Relaxed crystal structures

PrGeBi (Cmcm), relaxed in r2SCAN+rVV10:
{"group": "Cmcm", "cell": {"a": 4.522, "b": 17.378, "c": 4.183}, "sites": [["Pr", "4c", 0, 0.0969, 0.25], ["Ge", "4c", 0, 0.4544, 0.25], ["Bi", "4c", 0, 0.7474, 0.25]]}

Sc6RuBi2 (P-62m), relaxed in r2SCAN+rVV10:
{"group": "P-62m", "cell": {"a": 7.742, "c": 3.973}, "sites": [["Sc", "3f", 0.3866, 0, 0], ["Sc", "3g", 0.7676, 0, 0.5], ["Ru", "1a", 0, 0, 0], ["Bi", "2d", "1/3", "2/3", 0.5]]}
